Relaxed structures from a DFT study of Al on Zr's site in a stack of orthorhombic Hf0.5Zr0.5O2 between W(001) electrodes with 6.0 more O per nm²

They can include metastable forms and reference structures, such as a clean host or a free molecule. Learned potentials proposed many of the starting structures, and made any amorphous part.

A periodic cell (AlHf30O136W78Zr29), relaxed in r2SCAN:
274
Lattice="11.3919 0 0 0.3881 11.6729 0 0.3466 0.543 26.3883" pbc="T T T"
W 9.298 4.965 0.001
W 6.721 6.891 0.035
W 4.101 8.758 0.043
W 8.514 9.467 0.03
W 9.952 0.424 0.137
W 2.995 1.538 0.101
W 0.446 3.218 0.075
W 2.306 5.943 0.064
W 7.058 4.594 1.543
W 1.917 8.222 1.544
W 7.753 0.095 1.594
W 0.761 0.957 1.58
W 5.206 2 1.575
W 9.585 2.712 1.601
W 2.649 3.769 1.58
W 11.431 5.431 1.597
W 4.483 6.491 1.573
W 8.927 7.225 1.574
W 6.313 9.159 1.555
W 10.713 9.888 1.567
W 3.773 10.978 1.581
W 6.699 6.854 3.145
W 9.966 0.528 3.21
W 3.01 1.488 3.196
W 7.41 2.35 3.182
W 0.421 3.225 3.2
W 4.855 4.18 3.154
W 9.243 5.014 3.169
W 2.265 5.959 3.172
W 11.094 7.719 3.166
W 4.126 8.679 3.162
W 8.535 9.526 3.165
W 1.549 10.441 3.169
W 5.964 11.369 3.166
W 4.481 6.403 4.64
W 0.801 1.011 4.726
W 5.226 1.913 4.741
W 9.611 2.787 4.739
W 2.64 3.705 4.671
W 7.046 4.58 4.704
W 11.441 5.482 4.713
W 8.882 7.283 4.691
W 1.915 8.198 4.66
W 6.328 9.095 4.688
W 10.74 9.99 4.698
W 3.775 10.906 4.676
W 7.773 0.103 4.763
W 9.945 0.624 6.336
W 3.047 1.421 6.335
W 4.843 4.163 6.306
W 9.228 5.018 6.289
W 2.26 5.945 6.276
W 6.654 6.817 6.258
W 11.084 7.74 6.267
W 4.104 8.635 6.297
W 8.587 9.55 6.307
W 1.604 10.438 6.287
W 5.974 11.27 6.321
W 7.394 2.335 6.361
W 0.447 3.286 6.36
W 4.434 6.428 7.642
W 2.68 3.706 7.671
W 3.788 10.811 7.741
W 0.759 0.973 7.823
W 8.759 7.215 7.809
W 1.758 8.05 7.779
W 6.416 9.057 7.802
W 10.82 10.103 7.752
W 5.38 1.837 7.938
W 7.133 4.616 7.897
W 11.314 5.705 7.929
W 9.687 2.939 7.962
W 8.149 11.507 8.133
O 6.19 0.691 9.317
O 9.875 6.371 9.283
O 11.812 11.406 9.319
O 8.399 3.839 9.352
O 10.621 9.047 9.413
O 1.685 1.712 9.518
O 2.773 4.201 9.511
O 4.236 6.668 9.543
O 7.78 7.81 9.523
O 5.526 9.232 9.535
O 8.871 1.013 9.564
O 6.348 5.196 9.744
O 3.37 10.604 9.662
O 1.801 8.179 9.775
O 4.911 2.8 9.864
O 10.674 2.967 9.871
O 0.638 5.515 9.897
O 8.249 10.447 9.967
Zr 8.146 5.872 10.475
Zr 3.703 8.496 10.465
Zr 10.195 10.793 10.535
Zr 1.086 3.627 10.609
Zr 4.459 4.84 10.585
Zr 11.352 7.399 10.552
Zr 2.152 11.809 10.798
Zr 8.935 2.435 10.961
Zr 7.05 9.146 10.984
Zr 5.319 1.264 11.119
O 7.13 1.903 11.897
O 8.288 4.315 11.945
O 9.826 6.453 11.875
O 3.715 6.664 11.897
O 10.613 9.016 11.863
O 0.585 11.153 11.89
O 1.269 1.874 12.04
O 2.897 4.099 11.966
O 5.207 8.769 11.973
O 6.297 11.115 11.958
O 3.472 0.496 12.059
O 7.307 7.233 12.089
O 2.824 9.664 12.181
O 9.264 0.338 12.272
O 5.621 5.01 12.394
O 1.13 7.352 12.367
O 0.487 4.617 12.464
O 10.073 2.673 12.676
O 8.181 9.661 12.665
O 4.897 2.457 12.768
Hf 2.155 5.768 13.132
Hf 5.384 6.963 13.146
Hf 9.992 4.682 13.223
Hf 9.202 7.992 13.202
Hf 0.935 9.34 13.16
Hf 4.615 10.397 13.176
Hf 11.106 0.998 13.342
Hf 2.919 2.406 13.279
Hf 6.645 3.49 13.276
Hf 7.956 11.613 13.349
O 10.692 8.706 14.332
O 3.686 6.524 14.439
O 5.214 8.704 14.419
O 0.929 11.046 14.362
O 7.288 1.708 14.465
O 2.781 4.051 14.523
O 8.17 4.2 14.495
O 9.655 6.324 14.466
O 6.149 11.197 14.47
O 1.207 1.906 14.55
O 0.995 5.805 14.931
O 6.122 6.08 14.899
O 7.931 8.09 14.937
O 1.699 8.424 14.903
O 3.496 10.485 14.897
O 3.648 1.395 14.973
O 9.978 0.983 15.111
O 5.546 3.495 15.096
O 10.584 3.777 15.07
O 8.655 10.764 15.14
Zr 5.542 1.446 15.739
Zr 11.332 7.352 15.728
Zr 3.53 8.452 15.721
Zr 8.906 2.646 15.771
Zr 1.074 3.803 15.802
Zr 4.392 5.018 15.786
Zr 7.967 6.09 15.754
Zr 6.897 9.638 15.762
Zr 2.336 11.957 15.777
Al 10.254 10.995 16.111
O 10.599 9.257 16.871
O 0.67 11.345 16.924
O 7.336 1.94 17.025
O 8.243 4.439 17.035
O 9.777 6.641 17.004
O 3.749 6.808 17.043
O 5.298 8.955 17.009
O 6.154 11.46 17.015
O 1.344 2.137 17.089
O 2.872 4.318 17.1
O 2.816 9.553 17.403
O 4.895 2.442 17.53
O 0.429 4.833 17.543
O 5.584 5.103 17.525
O 7.323 7.139 17.5
O 1.059 7.454 17.512
O 3.092 0.413 17.587
O 10.043 2.757 17.56
O 7.935 9.755 17.581
O 9.737 11.808 17.645
Hf 9.044 8.195 18.238
Hf 0.911 9.486 18.159
Hf 11.133 1.21 18.299
Hf 3.02 2.442 18.34
Hf 6.626 3.514 18.267
Hf 9.92 4.781 18.286
Hf 2.123 5.874 18.344
Hf 5.438 7.101 18.311
Hf 4.579 10.502 18.268
Hf 7.825 11.772 18.29
O 9.652 6.461 19.545
O 10.559 8.97 19.47
O 0.713 11.113 19.473
O 7.248 1.778 19.569
O 1.227 1.917 19.648
O 8.143 4.268 19.566
O 3.659 6.551 19.614
O 5.129 8.757 19.556
O 6.078 11.249 19.553
O 2.697 4.08 19.665
O 1.624 8.511 19.922
O 5.451 3.53 19.985
O 10.61 3.866 20.03
O 7.905 8.202 20.023
O 3.424 10.506 20.033
O 9.99 1.22 20.061
O 3.693 1.48 20.075
O 0.983 5.864 20.093
O 6.103 6.169 20.053
O 8.505 10.866 20.061
Zr 10.392 10.856 20.737
Zr 5.585 1.464 20.815
Zr 8.905 2.748 20.843
Zr 7.959 6.189 20.848
Zr 11.3 7.444 20.769
Zr 3.43 8.503 20.847
Zr 2.415 12.035 20.833
Zr 4.411 4.999 20.894
Zr 6.85 9.721 20.876
Zr 1.019 3.823 20.965
O 0.823 11.271 22.017
O 8.254 4.513 22.143
O 9.826 6.681 22.135
O 5.303 9.016 22.138
O 10.669 9.214 22.077
O 6.224 11.509 22.118
O 7.42 1.991 22.201
O 3.758 6.852 22.221
O 1.403 2.124 22.29
O 2.911 4.337 22.321
O 4.988 2.597 22.437
O 10.274 2.924 22.443
O 1.21 7.62 22.41
O 5.719 5.179 22.502
O 9.818 11.979 22.487
O 0.486 5.015 22.639
O 7.37 7.295 22.571
O 2.854 9.574 22.565
O 8.11 9.849 22.563
O 3.622 12.125 22.579
Hf 11.09 1.19 23.218
Hf 2.128 6.082 23.326
Hf 0.937 9.589 23.29
Hf 3.226 2.396 23.374
Hf 6.655 3.567 23.382
Hf 9.943 4.846 23.352
Hf 5.515 7.115 23.363
Hf 9.124 8.245 23.419
Hf 4.614 10.512 23.422
Hf 7.913 11.803 23.398
O 9.34 6.387 24.644
O 10.833 8.782 24.599
O 6.255 11.034 24.614
O 0.947 11.314 24.57
O 5.16 3.796 24.748
O 8.279 3.889 24.7
O 5.012 8.626 24.669
O 3.633 5.96 24.811
O 4.114 1.304 24.913
O 6.978 1.663 24.878
O 10.252 1.815 24.882
O 9.106 11.062 24.88
O 2.066 2.976 25.01
O 6.321 6.224 25.024
O 1.425 7.199 25.003
O 11.01 4.536 25.094
O 7.971 8.634 25.085
O 3.278 10.326 25.07
W 5.197 4.871 26.298
W 6.274 12.051 26.296
W 7.762 2.902 26.368
W 11.536 8.165 26.376
W 1.901 10.941 26.376

A periodic cell (AlHf30O136W78Zr29), relaxed in r2SCAN:
274
Lattice="11.3919 0 0 0.3881 11.6729 0 0.3466 0.543 26.3883" pbc="T T T"
W 9.292 4.956 -0.002
W 6.718 6.889 0.034
W 4.094 8.75 0.044
W 8.508 9.465 0.033
W 9.941 0.411 0.132
W 2.986 1.522 0.108
W 0.442 3.206 0.078
W 2.302 5.929 0.069
W 7.052 4.589 1.541
W 1.91 8.211 1.545
W 7.746 0.087 1.594
W 0.751 0.945 1.584
W 5.2 1.995 1.575
W 9.579 2.701 1.602
W 2.642 3.756 1.583
W 11.423 5.419 1.599
W 4.478 6.482 1.573
W 8.921 7.218 1.572
W 6.306 9.151 1.555
W 10.707 9.878 1.568
W 3.766 10.966 1.585
W 6.692 6.846 3.144
W 9.958 0.517 3.21
W 3.002 1.476 3.199
W 7.402 2.341 3.182
W 0.413 3.213 3.204
W 4.847 4.171 3.153
W 9.235 5.005 3.168
W 2.258 5.947 3.174
W 11.087 7.708 3.167
W 4.119 8.668 3.164
W 8.528 9.517 3.166
W 1.541 10.429 3.173
W 5.956 11.359 3.167
W 4.473 6.392 4.64
W 0.792 0.999 4.731
W 5.218 1.902 4.741
W 9.603 2.775 4.74
W 2.632 3.693 4.673
W 7.038 4.57 4.703
W 11.433 5.47 4.715
W 8.875 7.272 4.69
W 1.906 8.186 4.661
W 6.32 9.085 4.688
W 10.733 9.979 4.7
W 3.767 10.895 4.679
W 8.154 11.765 4.763
W 9.937 0.61 6.34
W 3.037 1.408 6.34
W 4.832 4.151 6.304
W 9.219 5.005 6.288
W 2.251 5.931 6.277
W 6.645 6.805 6.255
W 11.075 7.729 6.269
W 4.095 8.62 6.296
W 8.58 9.539 6.309
W 1.594 10.427 6.294
W 5.966 11.26 6.321
W 7.385 2.324 6.357
W 0.437 3.272 6.365
W 4.427 6.413 7.646
W 2.671 3.694 7.676
W 3.782 10.796 7.745
W 0.751 0.964 7.834
W 8.75 7.201 7.805
W 1.749 8.037 7.775
W 6.404 9.043 7.799
W 10.808 10.09 7.761
W 5.368 1.83 7.935
W 7.12 4.603 7.893
W 11.304 5.692 7.933
W 9.672 2.921 7.964
W 8.14 11.503 8.125
O 6.181 0.686 9.313
O 8.379 3.83 9.348
O 9.859 6.362 9.284
O 10.6 9.031 9.418
O 11.8 11.398 9.36
O 8.856 1.02 9.538
O 1.676 1.707 9.519
O 2.755 4.195 9.516
O 4.216 6.658 9.542
O 7.756 7.806 9.507
O 5.502 9.232 9.524
O 6.327 5.186 9.737
O 3.352 10.609 9.663
O 1.78 8.17 9.769
O 4.891 2.792 9.855
O 10.659 2.962 9.869
O 0.626 5.513 9.893
O 8.244 10.447 9.96
Zr 8.123 5.862 10.468
Zr 3.675 8.492 10.464
Zr 1.071 3.616 10.615
Zr 4.438 4.832 10.592
Zr 11.34 7.39 10.56
Zr 10.178 10.773 10.552
Zr 2.137 11.806 10.809
Zr 8.916 2.421 10.952
Zr 7.032 9.137 10.968
Zr 5.301 1.259 11.111
O 7.108 1.897 11.887
O 8.269 4.306 11.939
O 9.804 6.448 11.87
O 3.693 6.657 11.896
O 10.607 9.025 11.871
O 6.272 11.104 11.943
O 1.249 1.891 12.043
O 2.881 4.09 11.978
O 5.195 8.755 11.961
O 0.627 11.156 11.98
O 3.453 0.489 12.061
O 7.28 7.218 12.073
O 9.239 0.336 12.243
O 2.804 9.638 12.159
O 5.603 5.006 12.394
O 1.107 7.341 12.366
O 0.462 4.616 12.453
O 8.169 9.649 12.634
O 10.048 2.658 12.669
O 4.875 2.452 12.758
Hf 2.13 5.758 13.13
Hf 5.359 6.957 13.143
Hf 4.591 10.382 13.146
Hf 9.97 4.673 13.216
Hf 9.165 7.966 13.196
Hf 0.891 9.333 13.196
Hf 2.906 2.379 13.291
Hf 6.628 3.479 13.267
Hf 7.939 11.603 13.338
Hf 11.065 1.003 13.365
O 10.683 8.562 14.311
O 3.668 6.494 14.438
O 5.151 8.712 14.413
O 7.253 1.699 14.459
O 2.737 4.01 14.541
O 8.145 4.186 14.496
O 9.597 6.282 14.467
O 11.779 10.902 14.501
O 6.126 11.172 14.468
O 1.226 1.75 14.559
O 3.339 10.505 14.773
O 0.992 5.793 14.929
O 6.104 6.089 14.898
O 7.899 8.088 14.916
O 1.692 8.408 14.907
O 3.673 1.394 14.996
O 10.6 3.778 15.046
O 9.931 1.096 15.097
O 5.532 3.503 15.085
O 8.685 10.757 15.078
Zr 5.55 1.454 15.749
Zr 3.512 8.45 15.721
Zr 8.886 2.671 15.779
Zr 1.053 3.803 15.827
Zr 4.386 5.012 15.788
Zr 7.939 6.092 15.758
Zr 11.336 7.317 15.753
Zr 6.922 9.654 15.759
Al 10.407 10.997 15.931
Zr 2.411 11.94 15.877
O 10.658 9.262 16.844
O 7.346 1.967 17.033
O 9.775 6.655 17.012
O 3.762 6.833 17.045
O 5.306 8.981 16.997
O 0.747 11.382 16.97
O 6.203 11.477 17.02
O 1.378 2.16 17.11
O 2.88 4.345 17.12
O 8.248 4.467 17.051
O 2.83 9.634 17.348
O 4.91 2.481 17.532
O 0.434 4.877 17.53
O 5.603 5.125 17.513
O 7.333 7.17 17.498
O 1.104 7.476 17.516
O 9.786 11.808 17.54
O 3.17 0.451 17.585
O 10.072 2.791 17.554
O 7.967 9.768 17.563
Hf 9.068 8.218 18.234
Hf 0.923 9.508 18.151
Hf 11.133 1.225 18.296
Hf 6.637 3.533 18.275
Hf 9.928 4.8 18.293
Hf 5.457 7.114 18.306
Hf 4.635 10.509 18.282
Hf 7.908 11.785 18.263
Hf 3.045 2.481 18.363
Hf 2.14 5.899 18.358
O 5.146 8.771 19.55
O 10.585 8.98 19.465
O 0.723 11.123 19.489
O 7.274 1.79 19.565
O 8.161 4.284 19.576
O 9.671 6.478 19.551
O 3.681 6.561 19.62
O 6.117 11.257 19.554
O 1.244 1.923 19.659
O 2.711 4.095 19.686
O 1.654 8.52 19.91
O 9.983 1.228 20.035
O 5.464 3.544 19.985
O 10.631 3.875 20.026
O 6.126 6.181 20.047
O 7.925 8.219 20.018
O 3.44 10.521 20.016
O 8.546 10.87 20.037
O 3.719 1.489 20.077
O 0.996 5.875 20.099
Zr 10.418 10.868 20.747
Zr 5.616 1.47 20.809
Zr 8.924 2.761 20.844
Zr 7.979 6.204 20.849
Zr 11.324 7.46 20.77
Zr 3.447 8.519 20.849
Zr 2.439 12.048 20.839
Zr 4.429 5.012 20.903
Zr 6.882 9.739 20.88
Zr 1.028 3.828 20.983
O 0.848 11.291 22.028
O 8.278 4.527 22.15
O 9.85 6.699 22.137
O 5.328 9.039 22.137
O 10.7 9.227 22.078
O 6.26 11.527 22.118
O 7.447 2.011 22.205
O 3.786 6.869 22.226
O 1.437 2.138 22.301
O 2.935 4.353 22.334
O 5.014 2.609 22.428
O 10.315 2.941 22.431
O 1.244 7.639 22.406
O 5.746 5.195 22.501
O 9.846 12.004 22.486
O 3.267 0.466 22.582
O 0.507 5.034 22.646
O 7.393 7.316 22.565
O 2.875 9.598 22.555
O 8.149 9.868 22.556
Hf 11.12 1.208 23.229
Hf 2.151 6.097 23.329
Hf 0.962 9.604 23.296
Hf 3.265 2.41 23.387
Hf 6.67 3.58 23.388
Hf 9.964 4.862 23.353
Hf 5.544 7.132 23.358
Hf 9.149 8.258 23.424
Hf 4.635 10.526 23.431
Hf 7.941 11.821 23.405
O 9.358 6.396 24.642
O 10.855 8.786 24.596
O 6.284 11.036 24.609
O 0.955 11.325 24.579
O 5.139 3.792 24.73
O 8.288 3.906 24.714
O 5.024 8.631 24.669
O 3.637 5.953 24.824
O 4.138 1.291 24.925
O 6.988 1.676 24.872
O 10.249 1.819 24.881
O 9.131 11.067 24.886
O 2.07 2.953 25.016
O 6.326 6.221 25.017
O 1.426 7.187 25.005
O 11.014 4.527 25.094
O 7.977 8.634 25.081
O 3.276 10.318 25.067
W 5.189 4.865 26.289
W 6.264 12.05 26.294
W 7.76 2.903 26.372
W 11.536 8.154 26.378
W 1.901 10.94 26.381

A periodic cell (AlHf30O136W78Zr29), relaxed in HSE06:
274
Lattice="11.3919 0 0 0.3881 11.6729 0 0.3466 0.543 26.3883" pbc="T T T"
W 9.293 4.963 0.001
W 6.719 6.906 0.043
W 4.106 8.771 0.043
W 8.513 9.473 0.027
W 2.993 1.556 0.111
W 0.444 3.225 0.082
W 2.29 5.946 0.076
W 9.969 0.437 0.15
W 7.05 4.604 1.545
W 7.755 0.103 1.596
W 0.756 0.968 1.592
W 5.205 2.007 1.576
W 9.579 2.727 1.605
W 2.641 3.774 1.589
W 11.424 5.444 1.598
W 4.472 6.501 1.573
W 8.921 7.23 1.575
W 1.917 8.23 1.553
W 6.308 9.168 1.554
W 10.705 9.896 1.577
W 3.764 10.985 1.583
W 9.961 0.537 3.217
W 3.006 1.494 3.208
W 7.405 2.361 3.182
W 0.415 3.232 3.212
W 4.847 4.187 3.164
W 9.236 5.023 3.174
W 2.258 5.964 3.183
W 6.692 6.865 3.151
W 11.086 7.725 3.171
W 4.121 8.687 3.17
W 8.532 9.537 3.168
W 1.544 10.449 3.178
W 5.958 11.376 3.169
W 4.473 6.412 4.641
W 0.792 1.017 4.73
W 5.218 1.921 4.737
W 9.603 2.792 4.736
W 2.63 3.711 4.672
W 7.036 4.59 4.703
W 11.429 5.489 4.713
W 8.871 7.291 4.685
W 1.903 8.204 4.669
W 6.32 9.101 4.683
W 10.729 9.994 4.699
W 3.766 10.916 4.677
W 7.766 0.107 4.761
W 9.936 0.624 6.347
W 3.03 1.425 6.339
W 7.385 2.348 6.348
W 4.827 4.173 6.311
W 9.218 5.024 6.292
W 2.254 5.952 6.28
W 6.645 6.825 6.262
W 11.062 7.748 6.261
W 4.095 8.64 6.298
W 8.582 9.556 6.303
W 1.588 10.45 6.297
W 5.969 11.281 6.318
W 0.436 3.286 6.368
W 4.422 6.431 7.648
W 2.659 3.71 7.673
W 3.785 10.815 7.745
W 0.74 0.963 7.841
W 8.742 7.208 7.815
W 1.702 8.016 7.805
W 6.405 9.1 7.803
W 10.815 10.103 7.774
W 5.398 1.804 7.942
W 7.112 4.64 7.897
W 9.65 2.932 7.95
W 11.318 5.743 7.951
W 8.174 11.498 8.145
O 6.207 0.7 9.323
O 8.385 3.839 9.338
O 9.877 6.38 9.276
O 11.788 11.403 9.346
O 10.637 9.048 9.427
O 1.65 1.684 9.527
O 2.745 4.166 9.516
O 4.224 6.64 9.546
O 7.789 7.797 9.538
O 5.522 9.225 9.519
O 8.857 0.996 9.577
O 3.343 10.601 9.64
O 6.338 5.187 9.738
O 10.648 2.968 9.833
O 1.79 8.156 9.782
O 4.894 2.777 9.863
O 0.623 5.509 9.898
O 8.249 10.427 9.961
Zr 8.134 5.862 10.461
Zr 3.686 8.473 10.457
Zr 10.175 10.774 10.548
Zr 1.056 3.607 10.607
Zr 4.442 4.806 10.575
Zr 11.344 7.39 10.568
Zr 2.146 11.8 10.812
Zr 8.911 2.43 10.94
Zr 7.042 9.124 10.974
Zr 5.319 1.256 11.118
O 7.117 1.905 11.888
O 8.275 4.305 11.935
O 9.804 6.444 11.863
O 3.694 6.656 11.891
O 5.201 8.747 11.945
O 10.609 9.015 11.873
O 3.463 0.481 12.035
O 1.261 1.882 12.036
O 2.88 4.087 11.968
O 6.276 11.104 11.953
O 0.636 11.152 11.968
O 7.281 7.213 12.07
O 2.813 9.632 12.139
O 9.243 0.316 12.254
O 0.463 4.606 12.436
O 5.597 4.991 12.371
O 1.107 7.334 12.36
O 10.061 2.651 12.623
O 8.168 9.636 12.629
O 4.877 2.443 12.743
Hf 2.13 5.747 13.125
Hf 5.356 6.942 13.136
Hf 4.594 10.368 13.147
Hf 9.973 4.658 13.215
Hf 9.164 7.954 13.197
Hf 0.89 9.319 13.195
Hf 2.91 2.373 13.287
Hf 6.622 3.476 13.273
Hf 11.06 0.993 13.357
Hf 7.944 11.588 13.351
O 10.695 8.528 14.309
O 3.675 6.462 14.437
O 5.12 8.692 14.402
O 7.229 1.685 14.465
O 2.72 3.996 14.541
O 8.156 4.154 14.499
O 9.577 6.267 14.462
O 11.749 10.887 14.486
O 6.135 11.135 14.478
O 1.239 1.717 14.55
O 3.323 10.496 14.765
O 0.975 5.779 14.921
O 6.116 6.055 14.879
O 7.886 8.075 14.916
O 1.699 8.387 14.903
O 3.687 1.372 14.983
O 10.611 3.745 15.029
O 9.914 1.094 15.078
O 5.512 3.489 15.079
O 8.686 10.735 15.082
Zr 3.508 8.446 15.723
Zr 5.549 1.449 15.76
Zr 8.89 2.661 15.787
Zr 1.05 3.801 15.829
Zr 4.389 5.003 15.789
Zr 7.939 6.085 15.756
Zr 11.343 7.308 15.756
Zr 6.933 9.643 15.77
Al 10.409 10.989 15.921
Zr 2.423 11.94 15.874
O 10.67 9.25 16.846
O 7.348 1.969 17.035
O 8.254 4.464 17.049
O 9.778 6.65 17.008
O 3.773 6.828 17.038
O 5.307 8.98 16.988
O 0.761 11.377 16.96
O 6.216 11.473 17.02
O 1.385 2.157 17.101
O 2.881 4.343 17.114
O 2.836 9.627 17.341
O 4.913 2.479 17.528
O 10.08 2.788 17.541
O 0.436 4.873 17.519
O 5.608 5.12 17.5
O 7.334 7.167 17.482
O 1.115 7.469 17.503
O 9.791 11.807 17.526
O 3.181 0.449 17.571
O 7.973 9.762 17.56
Hf 9.069 8.207 18.239
Hf 0.927 9.498 18.152
Hf 11.134 1.212 18.292
Hf 6.637 3.529 18.282
Hf 9.93 4.79 18.298
Hf 5.462 7.105 18.305
Hf 4.636 10.503 18.281
Hf 7.914 11.779 18.267
Hf 3.046 2.472 18.365
Hf 2.14 5.892 18.36
O 5.132 8.766 19.543
O 10.593 8.96 19.469
O 0.705 11.115 19.483
O 7.257 1.784 19.568
O 8.173 4.263 19.577
O 3.689 6.548 19.622
O 9.658 6.47 19.555
O 6.125 11.245 19.553
O 1.256 1.904 19.654
O 2.701 4.092 19.684
O 1.659 8.499 19.909
O 9.967 1.217 20.026
O 5.449 3.538 19.988
O 10.639 3.852 20.027
O 6.135 6.159 20.037
O 7.907 8.207 20.013
O 3.427 10.515 20.012
O 8.554 10.849 20.031
O 3.723 1.473 20.077
O 0.981 5.868 20.091
Zr 10.42 10.86 20.749
Zr 5.611 1.471 20.815
Zr 8.929 2.751 20.848
Zr 11.326 7.454 20.779
Zr 3.446 8.516 20.845
Zr 2.442 12.042 20.842
Zr 4.433 5.012 20.904
Zr 7.979 6.203 20.853
Zr 6.885 9.737 20.873
Zr 1.031 3.83 20.978
O 0.844 11.288 22.013
O 8.28 4.524 22.142
O 9.846 6.697 22.137
O 5.327 9.029 22.122
O 10.7 9.223 22.073
O 6.254 11.517 22.101
O 7.44 2.003 22.196
O 3.78 6.867 22.229
O 1.424 2.135 22.293
O 2.933 4.352 22.323
O 5.01 2.605 22.437
O 10.297 2.928 22.437
O 1.233 7.626 22.406
O 5.741 5.199 22.494
O 2.871 9.589 22.541
O 8.133 9.858 22.544
O 9.841 11.989 22.48
O 3.256 0.466 22.583
O 0.508 5.022 22.639
O 7.393 7.304 22.561
Hf 11.114 1.189 23.229
Hf 2.149 6.094 23.336
Hf 0.958 9.598 23.302
Hf 3.247 2.407 23.383
Hf 6.676 3.582 23.378
Hf 9.964 4.851 23.358
Hf 5.545 7.136 23.361
Hf 9.141 8.254 23.431
Hf 4.624 10.508 23.42
Hf 7.925 11.809 23.397
O 10.844 8.791 24.593
O 6.248 11.067 24.601
O 0.956 11.316 24.555
O 8.291 3.894 24.708
O 9.364 6.387 24.65
O 5.005 8.65 24.659
O 5.214 3.826 24.756
O 3.614 5.936 24.844
O 4.135 1.342 24.936
O 6.994 1.667 24.888
O 10.253 1.797 24.893
O 9.088 11.03 24.867
O 2.078 2.976 25.024
O 6.311 6.256 25.035
O 1.448 7.23 25.009
O 11.018 4.538 25.101
O 7.968 8.625 25.085
O 3.273 10.333 25.07
W 5.194 4.883 26.306
W 6.274 12.069 26.287
W 7.764 2.907 26.366
W 11.562 8.21 26.372
W 1.9 10.901 26.374
